Relaxed crystal structures

Tl4SeCl2 (I-42d), relaxed in r2SCAN+rVV10:
{"group": "I-42d", "cell": {"a": 9.33, "c": 9.666}, "sites": [["Tl", "16e", 0.0689, 0.1803, 0.3022], ["Se", "4a", 0, 0, 0], ["Cl", "8d", 0.3573, 0.25, 0.125]]}

Tl4BrCl3 (Im-3m), relaxed in r2SCAN+rVV10:
{"group": "Im-3m", "cell": {"a": 7.671}, "sites": [["Tl", "8c", 0.25, 0.25, 0.25], ["Br", "2a", 0, 0, 0], ["Cl", "6b", 0, 0.5, 0.5]]}

Tl3ZnCl5 (I4/mcm), relaxed in r2SCAN+rVV10:
{"group": "I4/mcm", "cell": {"a": 8.25, "c": 14.379}, "sites": [["Tl", "4a", 0, 0, 0.25], ["Tl", "8h", 0.6561, 0.1561, 0], ["Zn", "4b", 0, 0.5, 0.25], ["Cl", "4c", 0, 0, 0], ["Cl", "16l", 0.1542, 0.6542, 0.155]]}

Tl4AlBr3Cl4 (P63), relaxed in r2SCAN+rVV10:
{"group": "P6_3", "cell": {"a": 11.631, "c": 6.479}, "sites": [["Tl", "6c", 0.3596, 0.1101, 0.25], ["Tl", "2a", 0, 0, 0.0042], ["Al", "2b", "1/3", "2/3", 0.16], ["Cl", "2b", "1/3", "2/3", 0.4914], ["Cl", "6c", 0.6042, 0.1383, 0.5369], ["Br", "6c", 0.2708, 0.0778, 0.7546]]}

RbTl2I3 (P-3m1), relaxed in r2SCAN:
{"group": "P-3m1", "cell": {"a": 6.075, "c": 7.5}, "sites": [["Rb", "1a", 0, 0, 0], ["Tl", "2d", "1/3", "2/3", 0.3501], ["I", "1b", 0, 0, 0.5], ["I", "2d", "1/3", "2/3", 0.8212]]}

Tl3CdCl5 (C2/m), relaxed in r2SCAN+rVV10:
{"group": "C2/m", "cell": {"a": 22.717, "b": 3.999, "c": 11.963, "beta": 112.8}, "sites": [["Tl", "4i", 0.5899, 0, 0.1782], ["Tl", "4i", 0.8072, 0, 0.4113], ["Tl", "4i", 0.9699, 0, 0.3509], ["Cd", "4i", 0.1701, 0, 0.9317], ["Cl", "4i", 0.7137, 0, 0.087], ["Cl", "4i", 0.3514, 0, 0.2266], ["Cl", "4i", 0.0566, 0, 0.9213], ["Cl", "4i", 0.1921, 0, 0.3326], ["Cl", "4i", 0.4242, 0, 0.5705]]}

Tl3CdICl4 (C2/m), relaxed in r2SCAN+rVV10:
{"group": "C2/m", "cell": {"a": 24.767, "b": 4.064, "c": 11.926, "beta": 110.81}, "sites": [["Tl", "4i", 0.6102, 0, 0.1839], ["Tl", "4i", 0.8013, 0, 0.401], ["Tl", "4i", 0.9562, 0, 0.3356], ["Cd", "4i", 0.1772, 0, 0.9378], ["Cl", "4i", 0.7205, 0, 0.0921], ["Cl", "4i", 0.3466, 0, 0.2179], ["Cl", "4i", 0.0794, 0, 0.9547], ["Cl", "4i", 0.2001, 0, 0.3424], ["I", "4i", 0.4274, 0, 0.5621]]}

Tl3CdBr2Cl3 (C2/m), relaxed in r2SCAN+rVV10:
{"group": "C2/m", "cell": {"a": 23.076, "b": 4.071, "c": 12.044, "beta": 111.92}, "sites": [["Tl", "4i", 0.5842, 0, 0.1683], ["Tl", "4i", 0.8062, 0, 0.403], ["Tl", "4i", 0.9617, 0, 0.349], ["Cd", "4i", 0.1724, 0, 0.936], ["Cl", "4i", 0.7146, 0, 0.0866], ["Cl", "4i", 0.349, 0, 0.2194], ["Cl", "4i", 0.0612, 0, 0.9283], ["Br", "4i", 0.1901, 0, 0.329], ["Br", "4i", 0.427, 0, 0.5654]]}

Tl6Cd2Br3Cl7 (Cm), relaxed in r2SCAN+rVV10:
{"group": "Cm", "cell": {"a": 23.078, "b": 4.044, "c": 11.994, "beta": 111.7}, "sites": [["Tl", "2a", 0.587, 0, 0.172], ["Tl", "2a", 0.412, 0, 0.826], ["Tl", "2a", 0.7963, 0, 0.3932], ["Tl", "2a", 0.1888, 0, 0.5868], ["Tl", "2a", 0.9556, 0, 0.339], ["Tl", "2a", 0.031, 0, 0.6428], ["Cd", "2a", 0.1653, 0, 0.927], ["Cd", "2a", 0.8211, 0, 0.0551], ["Cl", "2a", 0.7077, 0, 0.08], ["Cl", "2a", 0.2782, 0, 0.9044], ["Cl", "2a", 0.3421, 0, 0.2116], ["Cl", "2a", 0.6446, 0, 0.7711], ["Cl", "2a", 0.0547, 0, 0.9214], ["Cl", "2a", 0.9318, 0, 0.0609], ["Cl", "2a", 0.1854, 0, 0.3253], ["Br", "2a", 0.8049, 0, 0.6646], ["Br", "2a", 0.4194, 0, 0.5519], ["Br", "2a", 0.5681, 0, 0.4279]]}

Tl6Cd2Br3Cl7 (Cm), relaxed in r2SCAN+rVV10:
{"group": "Cm", "cell": {"a": 11.843, "b": 11.766, "c": 9.605, "beta": 127.72}, "sites": [["Tl", "2a", 0, 0, 0], ["Tl", "2a", 0.2901, 0, 0.9901], ["Tl", "4b", 0.1213, 0.2489, 0.4552], ["Tl", "4b", 0.1391, 0.35, 0.9901], ["Cd", "2a", 0.3874, 0, 0.4948], ["Cd", "2a", 0.8924, 0, 0.4978], ["Br", "2a", 0.6632, 0, 0.6901], ["Br", "4b", 0.4015, 0.2503, 0.0134], ["Cl", "2a", 0.3223, 0, 0.6934], ["Cl", "2a", 0.6285, 0, 0.287], ["Cl", "2a", 0.955, 0, 0.2937], ["Cl", "4b", 0.2908, 0.1655, 0.2937], ["Cl", "4b", 0.4925, 0.3336, 0.6944]]}

Tl6Cd2Br3Cl7 (Pm), relaxed in r2SCAN+rVV10:
{"group": "Pm", "cell": {"a": 8.354, "b": 4.035, "c": 15.233, "beta": 88.94}, "sites": [["Tl", "1b", 0.607, 0.5, 0.161], ["Tl", "1a", 0.4444, 0, 0.8451], ["Tl", "1b", 0.0625, 0.5, 0.3548], ["Tl", "1a", 1.0251, 0, 0.6621], ["Tl", "1b", 0.5165, 0.5, 0.3862], ["Tl", "1a", 0.56, 0, 0.6285], ["Cd", "1a", 0.1861, 0, 0.0722], ["Cd", "1b", 0.8688, 0.5, 0.9358], ["Cl", "1b", 0.9859, 0.5, 0.1031], ["Cl", "1a", 0.0697, 0, 0.9029], ["Cl", "1b", 0.3574, 0.5, 0.0077], ["Cl", "1a", 0.6968, 0, 0.9994], ["Cl", "1a", 0.3101, 0, 0.2228], ["Cl", "1b", 0.7478, 0.5, 0.785], ["Br", "1a", 0.7868, 0, 0.295], ["Cl", "1b", 0.2865, 0.5, 0.7146], ["Br", "1a", 0.2757, 0, 0.4923], ["Br", "1b", 0.7962, 0.5, 0.5231]]}
